Relaxed crystal structures

HgSe (P-3m1), relaxed in r2SCAN+D4:
{"group": "P-3m1", "cell": {"a": 4.432, "c": 19.884}, "sites": [["Hg", "2c", 0, 0, 0.4001], ["Hg", "2d", "1/3", "2/3", 0.0651], ["Hg", "2d", "1/3", "2/3", 0.729], ["Se", "2c", 0, 0, 0.2428], ["Se", "2d", "1/3", "2/3", 0.9072], ["Se", "2d", "1/3", "2/3", 0.5706]]}

Zn2GaSbSe2 (P-3m1), relaxed in r2SCAN+D4:
{"group": "P-3m1", "cell": {"a": 4.176, "c": 20.038}, "sites": [["Sb", "2c", 0, 0, 0.0679], ["Ga", "2c", 0, 0, 0.4383], ["Zn", "2d", "1/3", "2/3", 0.1095], ["Zn", "2d", "1/3", "2/3", 0.7331], ["Se", "2d", "1/3", "2/3", 0.2349], ["Se", "2d", "1/3", "2/3", 0.6065]]}

Ag2Se (P-3m1), relaxed in r2SCAN+D4:
{"group": "P-3m1", "cell": {"a": 4.411, "c": 14.94}, "sites": [["Ag", "2c", 0, 0, 0.1998], ["Ag", "2d", "1/3", "2/3", 0.0586], ["Ag", "2d", "1/3", "2/3", 0.6904], ["Ag", "2d", "1/3", "2/3", 0.4502], ["Se", "2c", 0, 0, 0.3801], ["Se", "2d", "1/3", "2/3", 0.8743]]}

LiAg3Se2 (P-3m1), relaxed in r2SCAN+D4:
{"group": "P-3m1", "cell": {"a": 4.344, "c": 15.637}, "sites": [["Ag", "2c", 0, 0, 0.2011], ["Ag", "2d", "1/3", "2/3", 0.0539], ["Ag", "2d", "1/3", "2/3", 0.7027], ["Li", "2d", "1/3", "2/3", 0.4022], ["Se", "2c", 0, 0, 0.3769], ["Se", "2d", "1/3", "2/3", 0.8772]]}

LiAg3Se2 (P-3m1), relaxed in r2SCAN+D4:
{"group": "P-3m1", "cell": {"a": 4.365, "c": 14.738}, "sites": [["Ag", "2c", 0, 0, 0.1937], ["Ag", "2d", "1/3", "2/3", 0.0536], ["Li", "2d", "1/3", "2/3", 0.6869], ["Ag", "2d", "1/3", "2/3", 0.4464], ["Se", "2c", 0, 0, 0.3734], ["Se", "2d", "1/3", "2/3", 0.8681]]}
